Relaxed structures: Pm-3m ZrIr3(111) on P-3m1 TiSe2(0001)

3 cells of ZrIr3(111) on 7 of TiSe2(0001), with [11-2] along [5-4-10]; the film is strained by −2.9% and −2.9% in the plane and +1.4% along its normal. The learned potential PET-MAD placed the film on the substrate, for up to three pairs of terminations. DFT then relaxed up to 6 Å on each side of the interface, with the rest of the substrate held and the rest of the film rigid, and the same atoms of each slab alone.

The interface (54 Ir, 28 Se, 14 Ti and 18 Zr atoms), relaxed in r2SCAN+rVV10:
114
Lattice="-1.7731 9.2132 0 -7.0923 -6.1421 0 0 0 36" pbc="T T F"
Se -7.095 -2.047 6.555
Se -3.548 -2.048 6.555
Se -5.322 1.024 6.555
Se -1.775 1.024 6.555
Se -7.095 4.095 6.555
Se -3.548 4.095 6.555
Se -1.775 7.166 6.555
Ti -5.327 -3.082 8.074
Ti -7.101 -0.011 8.074
Ti -3.554 -0.011 8.074
Ti -5.327 3.06 8.074
Ti -1.781 3.06 8.074
Ti -3.554 6.131 8.074
Ti -1.781 9.202 8.074
Se -7.095 -4.092 9.595
Se -5.322 -1.021 9.595
Se -1.776 -1.021 9.595
Se -7.095 2.05 9.595
Se -3.549 2.05 9.595
Se -5.322 5.121 9.595
Se -1.776 5.121 9.595
Se -7.136 -2.097 12.563
Se -3.479 -2.064 12.574
Se -1.723 1.021 12.589
Se -5.331 1.089 12.555
Se -7.115 4.051 12.578
Se -3.541 4.101 12.63
Se -1.796 7.21 12.586
Ti -5.294 -3.104 13.966
Ti -7.123 -0.011 13.967
Ti -3.544 0.052 13.982
Ti -1.825 3.021 14.117
Ti -5.332 3.13 14.1
Ti -3.484 6.132 14.107
Ti -0.002 0.005 14.163
Se -5.311 -1.028 15.377
Se -7.079 -4.065 15.726
Se -7.076 2.02 15.702
Se -3.66 2.001 15.666
Se -1.66 5.043 15.661
Se -5.307 5.239 15.68
Se -1.763 -1.035 15.755
Zr -7.085 -6.087 17.859
Zr -3.542 4.151 17.88
Ir -6.219 -3.509 18.044
Zr -5.322 -0.963 18.042
Ir -7.085 1.085 18.044
Ir -3.595 -3.047 18.069
Ir -7.996 -1.421 18.055
Ir -2.674 -0.46 18.053
Ir -4.386 1.58 18.054
Ir -1.762 2.116 18.081
Ir -6.196 3.631 18.088
Ir -2.693 6.716 18.067
Ir -5.926 -5.075 20.27
Zr -7.685 -3.005 20.315
Ir -5.032 -2.492 20.304
Zr -2.375 -1.986 20.316
Ir -6.795 -0.453 20.305
Ir -4.146 0.054 20.304
Ir -1.464 0.567 20.271
Ir -8.576 1.611 20.269
Zr -5.909 2.101 20.318
Ir -3.25 2.643 20.276
Ir -5.011 4.657 20.282
Ir -2.386 5.173 20.276
Ir -7.394 -4.548 22.595
Zr -4.738 -4.037 22.606
Ir -6.513 -1.986 22.613
Ir -3.858 -1.474 22.611
Ir -1.194 -0.957 22.596
Ir -5.627 0.574 22.611
Zr -2.963 1.089 22.603
Ir -7.406 2.62 22.593
Ir -4.734 3.132 22.601
Ir -2.08 3.651 22.599
Ir -3.856 5.691 22.601
Zr -1.198 6.205 22.607
Zr -7.103 -6.08 24.914
Ir -6.216 -3.522 24.914
Ir -3.556 -3.008 24.914
Zr -5.33 -0.962 24.914
Ir -2.671 -0.451 24.914
Ir -7.102 1.086 24.914
Ir -4.443 1.597 24.914
Ir -1.783 2.11 24.914
Ir -6.217 3.644 24.914
Zr -3.557 4.157 24.914
Ir -0.898 4.668 24.914
Ir -2.67 6.715 24.914
Ir -5.919 -5.054 27.209
Ir -5.033 -2.501 27.209
Zr -2.376 -1.984 27.222
Ir -6.808 -0.449 27.21
Ir -4.146 0.064 27.209
Ir -1.488 0.574 27.21
Ir -8.579 1.594 27.209
Zr -5.922 2.111 27.222
Ir -3.26 2.618 27.209
Zr -0.603 3.135 27.222
Ir -5.035 4.669 27.21
Ir -2.373 5.183 27.209
Ir -7.397 -4.543 29.462
Zr -4.736 -4.035 29.481
Ir -6.511 -1.992 29.463
Ir -3.846 -1.48 29.464
Ir -1.192 -0.968 29.463
Zr -8.282 0.059 29.481
Ir -5.624 0.575 29.462
Zr -2.963 1.083 29.481
Ir -7.392 2.615 29.464
Ir -4.738 3.127 29.463
Ir -2.073 3.639 29.464
Ir -3.851 5.694 29.462

The strained slab of Pm-3m ZrIr3(111) alone (54 Ir and 18 Zr atoms), relaxed in r2SCAN+rVV10:
72
Lattice="-1.7731 9.2132 0 -7.0923 -6.1421 0 0 0 25.6" pbc="T T F"
Zr -7.084 -6.096 6.972
Zr -5.311 -0.978 6.972
Zr -3.538 4.141 6.972
Ir -6.226 -3.527 7.101
Ir -3.533 -3.014 7.088
Ir -7.974 -1.502 7.088
Ir -2.654 -0.478 7.088
Ir -7.079 1.081 7.088
Ir -4.453 1.592 7.101
Ir -1.76 2.105 7.088
Ir -6.201 3.617 7.088
Ir -2.68 6.71 7.101
Ir -5.926 -5.08 9.317
Ir -5.03 -2.492 9.317
Ir -6.791 -0.465 9.318
Ir -4.153 0.038 9.317
Ir -1.472 0.559 9.318
Ir -8.576 1.603 9.317
Ir -3.257 2.626 9.317
Ir -5.018 4.654 9.318
Ir -2.38 5.157 9.317
Zr -7.69 -3.02 9.351
Zr -2.371 -1.996 9.351
Zr -5.917 2.099 9.351
Zr -4.74 -4.042 11.64
Ir -6.512 -1.992 11.631
Ir -3.858 -1.481 11.636
Ir -1.193 -0.969 11.631
Ir -5.627 0.562 11.631
Zr -2.968 1.077 11.64
Ir -0.308 1.586 11.631
Ir -7.404 2.614 11.636
Ir -4.739 3.126 11.631
Ir -2.084 3.637 11.636
Ir -3.854 5.681 11.631
Zr -1.194 6.195 11.64
Ir -6.217 -3.53 13.945
Ir -3.557 -3.017 13.945
Zr -5.331 -0.971 13.945
Ir -2.672 -0.459 13.945
Zr -0.012 0.053 13.945
Ir -7.103 1.078 13.945
Ir -4.444 1.588 13.945
Ir -1.784 2.101 13.945
Ir -6.218 3.635 13.945
Zr -3.558 4.148 13.945
Ir -0.899 4.659 13.945
Ir -2.671 6.707 13.945
Ir -5.92 -5.063 16.241
Ir -5.034 -2.509 16.241
Ir -6.809 -0.458 16.241
Ir -4.147 0.055 16.241
Ir -1.489 0.566 16.241
Ir -3.261 2.609 16.241
Ir -5.035 4.66 16.241
Ir -2.374 5.174 16.241
Ir -1.488 7.728 16.241
Zr -2.377 -1.993 16.253
Zr -5.923 2.102 16.253
Zr -0.604 3.126 16.253
Zr -4.737 -4.044 18.512
Ir -6.512 -2 18.494
Ir -3.847 -1.488 18.495
Ir -1.193 -0.977 18.494
Zr -8.283 0.051 18.512
Ir -5.625 0.566 18.494
Zr -2.964 1.074 18.512
Ir -0.306 1.59 18.494
Ir -7.393 2.607 18.495
Ir -4.739 3.118 18.494
Ir -2.074 3.63 18.495
Ir -3.852 5.685 18.494
